Relaxed structures: R-3m PtCoO2(0001) on R-3 MgTiO3(0001)

3 cells of PtCoO2(0001) on 1 of MgTiO3(0001), with [10-10] along [1-210]; the film is strained by +3.5% and +3.5% in the plane and −1.1% along its normal. The learned potential PET-MAD placed the film on the substrate, for up to three pairs of terminations. DFT then relaxed up to 6 Å on each side of the interface, with the rest of the substrate held and the rest of the film rigid, and the same atoms of each slab alone.

The interface (6 Co, 8 Mg, 36 O, 6 Pt and 8 Ti atoms), relaxed in r2SCAN+rVV10:
64
Lattice="5.0446 0 0 -2.5223 4.3688 0 0 0 43.2" pbc="T T F"
Mg 2.52 4.367 7.524
O 1.862 0.048 7.853
O 4.069 1.589 7.852
O 1.63 2.729 7.855
Ti -0.003 2.912 8.677
Ti 2.519 1.456 9.186
O -1.569 2.838 10.05
O 0.72 4.308 10.05
O 0.848 1.59 10.051
Mg 0 0.001 11.002
Mg 0 2.913 11.543
O 1.538 0.084 12.467
O 4.203 1.29 12.467
O 1.826 2.995 12.467
Ti 2.522 1.456 13.269
Ti 0 0 13.883
O 3.364 0.166 14.685
O 0.984 1.372 14.685
O 3.219 2.83 14.685
Mg 0 2.913 15.581
Mg 2.522 1.456 16.173
O -0.697 1.538 17.069
O 1.538 2.996 17.069
O -0.842 4.203 17.069
Ti 0 0 17.871
Ti 0 2.913 18.484
O 0.697 1.374 19.287
O -1.68 3.078 19.287
O 0.984 4.285 19.287
Mg 2.522 1.456 20.169
Mg 0 0 20.738
O 1.775 0.067 21.72
O 4.099 1.502 21.723
O 1.694 2.799 21.727
Ti -0.001 2.917 22.619
Ti 2.526 1.456 22.982
O 0.906 1.669 23.951
O -1.522 2.748 23.957
O 0.624 4.317 23.956
Mg -2.52 4.367 24.206
Pt 0.904 1.581 26.077
Pt -1.598 2.8 26.078
Pt 0.708 4.364 26.079
O 3.358 0.003 28.046
O 0.848 1.462 28.045
O -1.676 2.906 28.046
Co 1.685 0.001 28.981
Co -0.838 1.458 28.981
Co 1.683 2.913 28.98
O 0.002 0 29.902
O 2.525 1.457 29.905
O 0.003 2.913 29.906
Pt 0.001 0 31.902
Pt 2.524 1.456 31.902
Pt 0.001 2.912 31.902
O 2.523 1.455 33.873
O 0.001 2.911 33.873
O -2.522 4.367 33.873
Co 0.843 1.454 34.831
Co -1.679 2.911 34.831
Co 0.843 4.367 34.831
O -0.837 1.454 35.665
O 1.685 2.911 35.665
O -0.837 4.367 35.665

The strained slab of R-3m PtCoO2(0001) alone (6 Co, 12 O and 6 Pt atoms), relaxed in r2SCAN+rVV10:
24
Lattice="5.0446 0 0 -2.5223 4.3688 0 0 0 23.04" pbc="T T F"
Pt 0.841 1.455 6.747
Pt 3.363 2.912 6.747
Pt 0.841 4.368 6.747
O 0.841 1.456 8.738
O 3.363 2.912 8.738
O 0.841 4.368 8.738
Co 4.204 1.456 9.662
Co 1.681 2.912 9.662
Co -0.841 4.368 9.662
O 2.522 1.455 10.592
O -0.001 2.911 10.592
O 2.522 4.367 10.592
Pt 0 0 12.586
Pt 2.523 1.456 12.586
Pt 0 2.912 12.586
O 2.522 1.455 14.557
O -0.001 2.911 14.557
O 2.522 4.368 14.557
Co 0.842 1.455 15.515
Co -1.68 2.911 15.515
Co 0.842 4.367 15.515
O -0.838 1.455 16.349
O 1.684 2.911 16.349
O -0.838 4.367 16.349

The interface (6 Co, 8 Mg, 36 O, 6 Pt and 8 Ti atoms), relaxed in r2SCAN+rVV10:
64
Lattice="5.0446 0 0 -2.5223 4.3688 0 0 0 43.2" pbc="T T F"
Mg 2.52 4.367 7.208
O 1.862 0.048 7.538
O 4.069 1.589 7.537
O 1.63 2.729 7.54
Ti -0.003 2.912 8.362
Ti 2.519 1.456 8.871
O 0.848 1.59 9.736
O -1.569 2.838 9.735
O 0.72 4.308 9.734
Mg 0 0.001 10.686
Mg 0 2.913 11.228
O 1.538 0.084 12.152
O 4.203 1.29 12.152
O 1.826 2.995 12.152
Ti 2.522 1.456 12.954
Ti 0 0 13.568
O 3.364 0.166 14.37
O 0.984 1.372 14.37
O 3.219 2.83 14.37
Mg 0 2.913 15.266
Mg 2.522 1.456 15.857
O -0.697 1.538 16.753
O 1.538 2.996 16.753
O -0.842 4.203 16.753
Ti 0 0 17.556
Ti 0 2.913 18.169
O 0.697 1.374 18.971
O -1.68 3.078 18.971
O 0.984 4.285 18.971
Mg 2.522 1.456 19.887
Mg 2.521 4.368 20.477
O 1.83 0.059 21.369
O 4.075 1.555 21.367
O 1.658 2.751 21.369
Ti -0.001 2.911 22.3
Ti 2.52 1.456 22.752
O 0.863 1.587 23.548
O -1.58 2.823 23.549
O 0.712 4.322 23.547
Mg 2.52 4.367 24.24
O 2.506 4.358 26.248
O 2.504 1.445 26.299
O -0.018 2.901 26.306
Co 0.832 1.461 27.158
Co 3.355 2.885 27.157
Co 0.805 4.357 27.157
O 4.188 1.438 28.107
O 1.668 2.906 28.107
O -0.865 4.358 28.106
Pt 4.183 1.446 30.082
Pt 1.662 2.898 30.082
Pt -0.856 4.356 30.082
O 4.185 1.443 32.079
O 1.662 2.9 32.079
O -0.86 4.356 32.079
Co 2.502 1.443 33.006
Co -0.02 2.899 33.006
Co 2.502 4.356 33.006
O 0.82 1.442 33.913
O 3.343 2.899 33.913
O 0.82 4.355 33.913
Pt 0.834 1.437 35.97
Pt 3.356 2.893 35.97
Pt 0.834 4.349 35.97

The strained slab of R-3m PtCoO2(0001) alone (6 Co, 12 O and 6 Pt atoms), relaxed in r2SCAN+rVV10:
24
Lattice="5.0446 0 0 -2.5223 4.3688 0 0 0 23.04" pbc="T T F"
O 2.499 1.441 6.682
O -0.023 2.897 6.683
O 2.5 4.354 6.682
Co 0.818 1.441 7.528
Co 3.34 2.897 7.528
Co 0.818 4.354 7.528
O 4.181 1.441 8.487
O 1.658 2.897 8.487
O -0.864 4.353 8.487
Pt 4.181 1.441 10.463
Pt 1.659 2.897 10.463
Pt -0.863 4.353 10.463
O 4.181 1.441 12.459
O 1.659 2.897 12.459
O -0.864 4.353 12.459
Co 2.498 1.441 13.387
Co -0.024 2.897 13.387
Co 2.498 4.353 13.387
O 0.816 1.44 14.293
O 3.339 2.896 14.293
O 0.817 4.352 14.293
Pt 0.83 1.434 16.35
Pt 3.353 2.89 16.35
Pt 0.83 4.347 16.35
